Relaxed surfaces of BaLa3Y2ScHfO12 (P1)

Miller indices refer to the conventional cell with roughly a = 5.8 Å, b = 6.0 Å, c = 8.4 Å, alpha = 90.3°, beta = 89.8°, gamma = 90.0°. A slab's termination, or an adsorbate's site, needn't be the most stable one. Unless it was free, the lattice is the bulk crystal's, which may come from another functional.

A (001) slab (2 Ba, 2 Hf, 6 La, 24 O, 2 Sc and 4 Y atoms), relaxed in r2SCAN with the first 18 atoms held:
40
Lattice="5.8408 0 0 -0.0379 5.9801 0 0 0 31.0065" pbc="T T F"
La 4.327 0.335 12.147
La 1.503 3.214 12.129
O 5.011 2.786 12.151
O 0.778 5.672 12.269
O 2.631 1.674 13.727
O 3.118 4.822 13.757
Y 4.386 3.029 14.285
Hf 1.423 5.965 14.253
O 5.66 1.19 14.534
O 0.44 4.168 14.736
O 1.878 0.28 16.271
La 1.41 2.718 16.446
Ba 4.42 5.801 16.422
O 3.734 3.074 16.456
O 0.359 4.052 18.077
O 5.593 1.287 18.198
Sc 4.419 3.006 18.501
Y 1.456 5.955 18.482
O 1.799 0.396 7.934
O 3.841 3.127 8.072
Ba 4.317 5.772 8.053
La 1.685 2.646 8.283
O 0.389 3.987 9.718
O 5.424 1.159 9.88
Sc 4.458 2.999 10.119
Y 1.382 5.924 10.113
O 2.61 1.879 10.443
O 3.273 4.766 10.517
O 2.735 1.791 18.949
O 3.278 4.735 18.944
O 4.996 2.833 20.541
La 4.299 0.307 20.591
La 1.575 3.18 20.603
O 0.826 5.712 20.581
O 3.058 4.696 22.028
O 2.709 1.569 22.07
Hf 1.321 5.948 22.464
Y 4.505 3.041 22.631
O 5.613 1.111 22.738
O 0.456 4.198 22.905

A (010) slab (2 Ba, 2 Hf, 6 La, 24 O, 2 Sc and 4 Y atoms), relaxed in r2SCAN with the first 16 atoms held:
40
Lattice="5.8408 0 0 -0.0317 8.3708 0 0 0 27.2096" pbc="T T F"
O 4.941 0.051 11.948
La 1.309 4.127 11.879
Sc 4.318 2.073 12.166
O 3.633 4.117 12.234
Y 4.285 6.288 12.19
La 1.434 0.073 12.375
O 0.257 2.496 13.212
O 0.339 5.837 13.33
O 3.161 1.549 13.88
O 3.017 6.816 13.983
O 0.676 8.304 14.834
Ba 4.319 4.151 14.962
Y 1.355 2.091 15.116
Hf 1.322 6.32 15.126
O 1.739 4.302 15.421
La 4.219 0.055 15.477
O 3.483 1.804 8.264
O 3.266 6.612 8.372
Ba 4.361 4.199 8.812
O 0.791 8.253 8.922
Y 1.546 2.012 9.147
O 1.686 4.301 9.226
Hf 1.549 6.384 9.316
La 4.362 0.073 9.415
O 5.616 5.944 10.404
O 5.579 2.443 10.473
O 2.591 1.614 11.01
O 2.445 6.754 11.026
O 5.37 2.219 16.342
O 5.438 6.157 16.283
O 2.524 6.843 16.816
O 2.594 1.637 17.007
La 1.409 4.126 17.981
Sc 4.445 2.143 18.066
La 1.222 0.062 18.227
O 4.678 0.057 18.154
Y 4.411 6.22 18.155
O 3.721 4.099 18.278
O 0.437 2.271 18.958
O 0.592 6.137 18.959

A (112) slab (4 Ba, 4 Hf, 12 La, 48 O, 4 Sc and 8 Y atoms), relaxed in r2SCAN with the first 32 atoms held:
80
Lattice="8.3857 0 0 -0.2175 11.7929 0 0 0 27.1985" pbc="T T F"
O 5.382 6.751 11.708
O 5.544 0.163 12.042
La 5.241 3.968 12.025
Hf 7.547 0.802 12.103
O 1.172 1.231 12.07
Ba 1.038 3.851 12.109
Y 3.226 6.726 12.137
Y 3.377 0.786 12.165
Sc 7.431 6.707 12.182
La 1.217 9.471 12.235
La 5.571 9.487 12.244
O 1.079 6.813 12.818
O 3.479 8.721 13.189
O 7.714 10.799 13.165
O 6.929 4.995 13.305
O 3.865 2.632 13.385
O 6.839 7.936 13.813
O 7.466 1.879 13.882
O 3.637 5.564 14.027
O 2.643 11.384 14.008
O 1.288 3.817 14.664
La 1.146 1.034 14.982
O 1.231 9.022 14.999
O 5.245 10.09 15.026
Ba 5.329 0.917 15.066
Sc 3.337 3.773 15.139
Y 7.517 3.792 15.093
Y 7.45 9.645 15.121
Hf 3.235 9.661 15.059
La 5.508 6.537 15.191
La 1.476 6.553 15.201
O 5.37 3.879 15.775
O 7.401 7.627 8.197
O 7.241 1.569 8.291
O 2.775 5.549 8.268
O 3.234 11.648 8.404
O 1.129 9.684 8.777
Ba 5.198 6.745 9.051
La 0.982 6.908 9.087
O 1.321 3.086 9.18
Y 7.45 3.493 9.161
O 5.266 4.062 9.167
Y 7.401 9.549 9.167
La 1.424 0.686 9.281
Hf 3.209 3.907 9.261
Sc 3.071 9.848 9.344
La 5.468 0.644 9.355
O 5.189 9.784 9.662
O 3.666 2.018 10.297
O 2.732 7.982 10.345
O 7.618 11.513 10.343
O 7.955 5.485 10.417
O 3.156 4.817 10.997
O 2.555 10.853 10.968
O 6.988 2.533 11.068
O 7.704 8.512 11.088
O 7.778 5.77 16.124
O 3.589 7.844 16.11
O 2.911 2.039 16.211
O 7.887 11.512 16.244
O 2.698 5.069 16.761
O 3.135 10.824 16.847
O 7.836 2.608 16.965
O 7.001 8.391 17.023
O 5.474 6.129 17.847
O 5.593 0.999 17.872
Hf 7.552 6.539 17.909
La 5.31 9.904 17.938
Sc 7.694 0.677 17.972
Y 3.364 1.019 18.05
La 1.339 3.594 18.086
La 5.661 3.646 18.093
Y 3.376 6.883 18.073
O 1.094 7.122 18.073
Ba 1.085 9.737 18.259
O 1.23 1.124 18.545
O 3.566 3.059 18.879
O 7.743 4.801 18.887
O 7.168 10.756 18.927
O 3.714 8.759 19.006

A (-112) slab (4 Ba, 4 Hf, 12 La, 48 O, 4 Sc and 8 Y atoms), relaxed in r2SCAN with the first 32 atoms held:
80
Lattice="8.3328 0 0 -0.1744 11.8623 0 0 0 27.3729" pbc="T T F"
O 2.971 11.229 11.591
La 3.23 1.979 12.035
La 7.397 2.08 12.162
Y 0.94 5.159 12.184
Hf 5.051 5.151 12.222
Y 0.802 11.126 12.205
Sc 5.014 11.132 12.183
O 3.077 5.878 12.265
La 2.712 8.294 12.257
Ba 7.02 8.286 12.284
O 7.078 4.541 12.357
O 7.004 11.222 12.872
O 1.347 1.175 13.343
O 4.585 9.307 13.252
O 4.391 3.567 13.445
O 0.507 6.89 13.557
O 4.772 0.501 13.838
O 1.288 9.611 13.816
O 5.411 6.226 13.994
O 1.2 4.09 14.132
O 7.213 2.337 14.549
La 7.298 4.949 14.993
Sc 0.923 2.239 15.141
La 3.132 5.05 15.12
Y 5.007 8.129 15.142
Y 5.044 2.234 15.163
Hf 0.786 8.121 15.18
O 7.145 8.848 15.223
Ba 2.755 11.256 15.242
La 6.779 11.264 15.215
O 2.812 7.511 15.315
O 2.913 2.33 15.83
O 5.415 5.97 8.207
O 5.361 0.091 8.281
O 1.014 3.973 8.312
O 1.132 10.252 8.45
O 7.263 8.518 8.811
La 7.137 10.891 9.077
Y 5.166 2.029 9.24
La 7.2 5.139 9.246
Ba 2.988 5.341 9.188
Y 5.224 7.901 9.221
Sc 0.909 8.396 9.313
La 3.158 10.947 9.252
O 2.9 1.615 9.377
Hf 0.971 2.347 9.382
O 7.225 2.717 9.441
O 3.013 8.228 9.488
O 0.645 6.388 10.224
O 0.299 0.571 10.43
O 5.359 9.948 10.397
O 4.644 3.856 10.608
O 5.591 6.649 10.923
O 5.422 1.085 11.136
O 1.252 3.219 11.109
O 0.773 9.243 11.073
O 0.545 0.405 16.184
O 5.332 4.205 16.174
O 4.731 9.981 16.304
O 0.117 6.544 16.359
O 5.593 0.768 16.827
O 0.419 3.555 16.801
O 1.231 9.325 16.858
O 5.176 7.056 17.105
O 2.914 5.389 17.64
La 2.911 7.94 17.943
Sc 5.025 5.052 17.973
Hf 4.911 10.852 18.026
Y 0.677 5.35 18.105
La 7.066 8.019 18.133
Y 0.741 11.278 18.095
O 3.023 11.641 18.111
La 2.841 2.23 18.18
O 6.971 10.586 18.2
Ba 7.044 2.335 18.367
O 6.895 5.432 18.63
O 4.651 3.318 18.921
O 0.865 7.36 18.964
O 4.614 9.162 18.997
O 0.938 1.319 19.091
